Relaxed crystal structures

YScSiS (Cmcm), relaxed in r2SCAN:
{"group": "Cmcm", "cell": {"a": 3.941, "b": 21.025, "c": 3.793}, "sites": [["Sc", "4c", 0, 0.0633, 0.25], ["Y", "4c", 0, 0.3228, 0.25], ["Si", "4c", 0, 0.4604, 0.25], ["S", "4c", 0, 0.1882, 0.25]]}

YScSiS (Cmcm), relaxed in PBEsol:
{"group": "Cmcm", "cell": {"a": 3.909, "b": 20.723, "c": 3.751}, "sites": [["Sc", "4c", 0, 0.0637, 0.25], ["Y", "4c", 0, 0.3201, 0.25], ["Si", "4c", 0, 0.4603, 0.25], ["S", "4c", 0, 0.1873, 0.25]]}

LaScSiS (Cmcm), relaxed in r2SCAN:
{"group": "Cmcm", "cell": {"a": 4.156, "b": 21.616, "c": 3.904}, "sites": [["Sc", "4c", 0, 0.0604, 0.25], ["La", "4c", 0, 0.319, 0.25], ["Si", "4c", 0, 0.4621, 0.25], ["S", "4c", 0, 0.1806, 0.25]]}

CaSc2SiS2 (Cmcm), relaxed in r2SCAN:
{"group": "Cmcm", "cell": {"a": 3.89, "b": 31.758, "c": 3.786}, "sites": [["Sc", "4c", 0, 0.0413, 0.25], ["S", "4c", 0, 0.1205, 0.25], ["Ca", "4c", 0, 0.2064, 0.25], ["S", "4c", 0, 0.2975, 0.25], ["Sc", "4c", 0, 0.3855, 0.25], ["Si", "4c", 0, 0.473, 0.25]]}

CaYSc2Si2S2 (Pmmn), relaxed in r2SCAN:
{"group": "Pmmn", "origin": 2, "cell": {"a": 3.985, "b": 3.791, "c": 21.146}, "sites": [["Sc", "2a", 0.25, 0.25, 0.052], ["Si", "2a", 0.25, 0.25, 0.9213], ["Sc", "2b", 0.25, 0.75, 0.1788], ["S", "2b", 0.25, 0.75, 0.3019], ["Ca", "2b", 0.25, 0.75, 0.4335], ["S", "2b", 0.25, 0.75, 0.5696], ["Y", "2b", 0.25, 0.75, 0.7064], ["Si", "2b", 0.25, 0.75, 0.8442]]}

SrYSc2Si2S2 (Pmmn), relaxed in r2SCAN:
{"group": "Pmmn", "origin": 2, "cell": {"a": 4.071, "b": 3.846, "c": 21.451}, "sites": [["Sc", "2a", 0.25, 0.25, 0.0514], ["Si", "2a", 0.25, 0.25, 0.923], ["Sc", "2b", 0.25, 0.75, 0.1746], ["S", "2b", 0.25, 0.75, 0.2949], ["Sr", "2b", 0.25, 0.75, 0.4305], ["S", "2b", 0.25, 0.75, 0.5753], ["Y", "2b", 0.25, 0.75, 0.7113], ["Si", "2b", 0.25, 0.75, 0.8471]]}

SrY2Sc2Si2S (P4/nmm), relaxed in r2SCAN:
{"group": "P4/nmm", "origin": 2, "cell": {"a": 4.228, "c": 21.565}, "sites": [["Y", "2c", 0.25, 0.25, 0.0512], ["Si", "2c", 0.25, 0.25, 0.9111], ["Sc", "4f", 0.75, 0.25, 0.1783], ["Si", "2c", 0.25, 0.25, 0.7281], ["Y", "2c", 0.25, 0.25, 0.3033], ["S", "2c", 0.25, 0.25, 0.4308], ["Sr", "2c", 0.25, 0.25, 0.5709]]}

SrY2Sc2Si2S (P4/mmm), relaxed in r2SCAN:
{"group": "P4/mmm", "cell": {"a": 4.23, "c": 10.829}, "sites": [["Sc", "2f", 0, 0.5, 0], ["Y", "2g", 0, 0, 0.2472], ["Si", "2h", 0.5, 0.5, 0.1846], ["S", "1b", 0, 0, 0.5], ["Sr", "1d", 0.5, 0.5, 0.5]]}

BaLa2Sc2Si2S (P4/nmm), relaxed in r2SCAN:
{"group": "P4/nmm", "origin": 2, "cell": {"a": 4.404, "c": 22.817}, "sites": [["La", "2c", 0.25, 0.25, 0.0513], ["Si", "2c", 0.25, 0.25, 0.9064], ["Sc", "4f", 0.75, 0.25, 0.1752], ["Si", "2c", 0.25, 0.25, 0.7384], ["La", "2c", 0.25, 0.25, 0.2992], ["S", "2c", 0.25, 0.25, 0.4283], ["Ba", "2c", 0.25, 0.25, 0.5698]]}

BaLaThSc2Si2S (P4/nmm), relaxed in r2SCAN:
{"group": "P4/nmm", "origin": 2, "cell": {"a": 4.361, "c": 22.694}, "sites": [["Th", "2c", 0.25, 0.25, 0.0508], ["Si", "2c", 0.25, 0.25, 0.9115], ["Sc", "4f", 0.75, 0.25, 0.1738], ["Si", "2c", 0.25, 0.25, 0.7406], ["La", "2c", 0.25, 0.25, 0.2978], ["S", "2c", 0.25, 0.25, 0.4276], ["Ba", "2c", 0.25, 0.25, 0.5701]]}

BaLaThSc2SiSbS (P4/nmm), relaxed in r2SCAN:
{"group": "P4/nmm", "origin": 2, "cell": {"a": 4.435, "c": 22.819}, "sites": [["Th", "2c", 0.25, 0.25, 0.0507], ["Si", "2c", 0.25, 0.25, 0.9134], ["Sc", "4f", 0.75, 0.25, 0.1667], ["Sb", "2c", 0.25, 0.25, 0.7366], ["La", "2c", 0.25, 0.25, 0.3021], ["S", "2c", 0.25, 0.25, 0.429], ["Ba", "2c", 0.25, 0.25, 0.5689]]}

La2Sc2Si2B (I4/mmm), relaxed in r2SCAN:
{"group": "I4/mmm", "cell": {"a": 4.577, "c": 15.886}, "sites": [["La", "4e", 0, 0, 0.1708], ["Sc", "4c", 0, 0.5, 0], ["Si", "4e", 0, 0, 0.3783], ["B", "2a", 0, 0, 0]]}

SrCaY2Sc4Si4S4 (P21/m), relaxed in r2SCAN:
{"group": "P2_1/m", "cell": {"a": 7.637, "b": 4.023, "c": 21.315, "beta": 90.01}, "sites": [["Sc", "2e", 0.1248, 0.25, 0.0516], ["Sc", "2e", 0.6252, 0.25, 0.0517], ["Si", "2e", 0.125, 0.25, 0.9221], ["Si", "2e", 0.625, 0.25, 0.9223], ["Sc", "2e", 0.375, 0.25, 0.1762], ["Sc", "2e", 0.875, 0.25, 0.1769], ["S", "2e", 0.3748, 0.25, 0.2972], ["S", "2e", 0.8754, 0.25, 0.2991], ["Sr", "2e", 0.3737, 0.25, 0.4324], ["Ca", "2e", 0.8761, 0.25, 0.4311], ["S", "2e", 0.3644, 0.25, 0.5739], ["S", "2e", 0.8859, 0.25, 0.5711], ["Y", "2e", 0.3742, 0.25, 0.7092], ["Y", "2e", 0.8756, 0.25, 0.7089], ["Si", "2e", 0.3748, 0.25, 0.8459], ["Si", "2e", 0.8751, 0.25, 0.8457]]}

SrCaY2Sc4Ga2Si2S4 (P21/m), relaxed in r2SCAN:
{"group": "P2_1/m", "cell": {"a": 7.747, "b": 4.039, "c": 21.449, "beta": 90.01}, "sites": [["Sc", "2e", 0.1247, 0.25, 0.0529], ["Sc", "2e", 0.6254, 0.25, 0.0529], ["Ga", "2e", 0.1248, 0.25, 0.9206], ["Ga", "2e", 0.6251, 0.25, 0.9208], ["Sc", "2e", 0.3752, 0.25, 0.1789], ["Sc", "2e", 0.8751, 0.25, 0.1797], ["S", "2e", 0.3748, 0.25, 0.2989], ["S", "2e", 0.8755, 0.25, 0.3009], ["Sr", "2e", 0.3737, 0.25, 0.4331], ["Ca", "2e", 0.8762, 0.25, 0.4319], ["S", "2e", 0.3644, 0.25, 0.5734], ["S", "2e", 0.8857, 0.25, 0.5706], ["Y", "2e", 0.374, 0.25, 0.7079], ["Y", "2e", 0.8757, 0.25, 0.7076], ["Si", "2e", 0.3747, 0.25, 0.8442], ["Si", "2e", 0.8751, 0.25, 0.8439]]}

SrYSc2GaSiS2 (Pmmn), relaxed in r2SCAN:
{"group": "Pmmn", "origin": 2, "cell": {"a": 4.088, "b": 3.903, "c": 21.541}, "sites": [["Sc", "2a", 0.25, 0.25, 0.0503], ["Si", "2a", 0.25, 0.25, 0.9218], ["Sc", "2b", 0.25, 0.75, 0.1752], ["S", "2b", 0.25, 0.75, 0.2958], ["Sr", "2b", 0.25, 0.75, 0.431], ["S", "2b", 0.25, 0.75, 0.5747], ["Y", "2b", 0.25, 0.75, 0.7091], ["Ga", "2b", 0.25, 0.75, 0.846]]}

SrYSc4Ga2Si2S2 (Pmmn), relaxed in r2SCAN:
{"group": "Pmmn", "origin": 2, "cell": {"a": 4.078, "b": 3.854, "c": 31.545}, "sites": [["Sc", "2a", 0.25, 0.25, 0.0348], ["Si", "2a", 0.25, 0.25, 0.9467], ["Sc", "2b", 0.25, 0.75, 0.1221], ["Ga", "2b", 0.25, 0.75, 0.8959], ["Si", "2b", 0.25, 0.75, 0.2111], ["Sc", "2b", 0.25, 0.75, 0.8071], ["Ga", "2a", 0.25, 0.25, 0.2633], ["Y", "2a", 0.25, 0.25, 0.357], ["S", "2a", 0.25, 0.25, 0.4488], ["Sr", "2a", 0.25, 0.25, 0.5472], ["S", "2a", 0.25, 0.25, 0.6396], ["Sc", "2a", 0.25, 0.25, 0.7221]]}

SrYSc4Ga2Si2S2 (Pmmn), relaxed in PBEsol:
{"group": "Pmmn", "origin": 2, "cell": {"a": 4.027, "b": 3.82, "c": 31.246}, "sites": [["Sc", "2a", 0.25, 0.25, 0.0348], ["Si", "2a", 0.25, 0.25, 0.9467], ["Sc", "2b", 0.25, 0.75, 0.1227], ["Ga", "2b", 0.25, 0.75, 0.8954], ["Si", "2b", 0.25, 0.75, 0.2118], ["Sc", "2b", 0.25, 0.75, 0.8066], ["Ga", "2a", 0.25, 0.25, 0.2643], ["Y", "2a", 0.25, 0.25, 0.3588], ["S", "2a", 0.25, 0.25, 0.4491], ["Sr", "2a", 0.25, 0.25, 0.5468], ["S", "2a", 0.25, 0.25, 0.6389], ["Sc", "2a", 0.25, 0.25, 0.7209]]}

SrYSc4Ga2Si2S2 (Cmcm), relaxed in r2SCAN:
{"group": "Cmcm", "cell": {"a": 4.067, "b": 64.759, "c": 3.877}, "sites": [["Sc", "4c", 0, 0.0218, 0.25], ["Si", "4c", 0, 0.0652, 0.25], ["Ga", "4c", 0, 0.4875, 0.25], ["Sc", "4c", 0, 0.4438, 0.25], ["Ga", "4c", 0, 0.9095, 0.25], ["Y", "4c", 0, 0.8624, 0.25], ["Si", "4c", 0, 0.8199, 0.25], ["Sr", "4c", 0, 0.7728, 0.25], ["S", "4c", 0, 0.7246, 0.25], ["Sc", "4c", 0, 0.6816, 0.25], ["S", "4c", 0, 0.6373, 0.25], ["Sc", "4c", 0, 0.5975, 0.25]]}
